Relaxed surfaces of AcAgSeO (P4/nmm)

Miller indices refer to the conventional cell with roughly a = 4.3 Å, c = 9.4 Å. A slab's termination, or an adsorbate's site, needn't be the most stable one. Unless it was free, the lattice is the bulk crystal's, which may come from another functional.

A (102) slab (8 Ac, 8 Ag, 8 O and 8 Se atoms), relaxed in r2SCAN:
32
Lattice="4.242 0 0 0 12.7442 0 0 0 26.8789" pbc="T T F"
O 3.181 9.185 8.035
Se 3.181 0.05 8.214
Ag 3.181 2.735 8.395
Ac 3.181 6.885 8.77
Ac 1.06 10.148 8.755
Se 1.06 4.269 8.925
Ag 1.06 1.178 9.456
O 1.06 7.825 9.539
Ag 3.181 12.712 10.972
O 3.181 6.435 11.125
Se 3.181 10.007 11.474
Ac 3.181 4.04 11.786
Ac 1.06 7.367 12.017
Se 1.06 1.372 12.23
Ag 1.06 11.388 12.634
O 1.06 4.988 12.659
O 3.181 3.556 14.22
Ag 3.181 9.901 14.244
Se 3.181 7.172 14.649
Ac 3.181 1.178 14.862
Ac 1.06 4.505 15.093
Se 1.06 11.282 15.405
O 1.06 2.11 15.754
Ag 1.06 8.577 15.907
O 3.181 0.72 17.34
Ag 3.181 7.367 17.423
Se 3.181 4.276 17.954
Ac 1.06 1.66 18.108
Ac 3.181 11.141 18.123
Ag 1.06 5.81 18.484
Se 1.06 8.494 18.664
O 1.06 12.104 18.844

A (001) slab (8 Ac, 8 Ag, 8 O and 8 Se atoms), relaxed in r2SCAN:
32
Lattice="5.999 0 0 0 5.999 0 0 0 34.8196" pbc="T T F"
Ag 3 1.5 8.669
Ag 3 4.499 8.669
Se 4.85 0 9.338
Se 1.149 3 9.338
Ac 1.479 0 11.388
Ac 4.52 3 11.388
O 3 1.5 12.643
O 3 4.499 12.643
O 0 1.5 12.668
O 0 4.499 12.668
Ac 4.49 0 13.932
Ac 1.51 3 13.932
Se 1.499 0 15.624
Se 4.5 3 15.624
Ag 0 1.5 17.411
Ag 3 1.5 17.408
Ag 0 4.499 17.411
Ag 3 4.499 17.408
Se 4.499 0 19.195
Se 1.5 3 19.195
Ac 1.49 0 20.888
Ac 4.509 3 20.888
O 0 1.5 22.176
O 3 1.5 22.152
O 0 4.499 22.176
O 3 4.499 22.152
Ac 4.479 0 23.432
Ac 1.52 3 23.432
Se 1.851 0 25.482
Se 4.148 3 25.482
Ag 0 1.5 26.151
Ag 0 4.499 26.151

A (103) slab (10 Ac, 10 Ag, 10 O and 10 Se atoms), relaxed in r2SCAN:
40
Lattice="4.242 0 0 0 15.8866 0 0 0 27.2267" pbc="T T F"
Se 1.06 3.291 7.984
O 3.181 8.15 7.976
Ac 3.181 5.741 8.301
Ag 1.06 0.859 8.371
Se 3.181 11.604 8.829
Ac 1.06 8.945 8.855
O 1.06 6.548 9.247
Ag 3.181 14.151 9.481
Ag 1.06 12.404 10.304
Se 1.06 15.429 10.505
O 3.181 4.92 10.576
Ac 3.181 2.48 10.692
Se 3.181 8.315 11.549
Ac 1.06 5.66 11.588
Ag 3.181 11.029 11.601
O 1.06 3.18 11.759
O 3.181 1.446 12.98
Ag 1.06 9.412 12.981
Se 1.06 12.172 13.074
Ac 3.181 14.87 13.219
Ac 1.06 2.208 14.008
Se 3.181 4.906 14.153
Ag 3.181 7.666 14.246
O 1.06 15.631 14.246
O 3.181 13.898 15.468
Ag 1.06 6.049 15.626
Ac 3.181 11.418 15.639
Se 1.06 8.763 15.678
Ac 1.06 14.598 16.534
Se 3.181 1.649 16.721
O 1.06 12.158 16.651
Ag 3.181 4.674 16.922
Ag 1.06 2.927 17.746
O 3.181 10.53 17.98
Se 1.06 5.474 18.398
Ac 3.181 8.133 18.371
Ag 3.181 0.332 18.856
Ac 1.06 11.337 18.926
Se 3.181 13.787 19.242
O 1.06 8.928 19.25

A (101) slab (6 Ac, 6 Ag, 6 O and 6 Se atoms), relaxed in r2SCAN:
24
Lattice="4.242 0 0 0 10.413 0 0 0 26.9398" pbc="T T F"
Se 3.181 1.319 7.933
O 3.181 8.207 8.742
Ag 1.06 2.524 8.801
Ac 1.06 9.366 9.104
Ac 3.181 6.271 10.122
Ag 3.181 2.067 10.592
O 1.06 7.382 10.594
Se 1.06 3.873 11.212
Se 3.181 10.048 11.827
Ag 1.06 1.353 12.481
O 3.181 6.554 12.524
Ac 1.06 7.721 13.077
Ac 3.181 4.465 13.863
O 1.06 5.632 14.416
Ag 3.181 0.42 14.459
Se 1.06 2.138 15.113
Se 3.181 8.313 15.728
O 3.181 4.804 16.346
Ag 1.06 10.119 16.347
Ac 1.06 5.914 16.818
Ac 3.181 2.82 17.835
Ag 3.181 9.662 18.138
O 1.06 3.979 18.198
Se 1.06 0.453 19.007
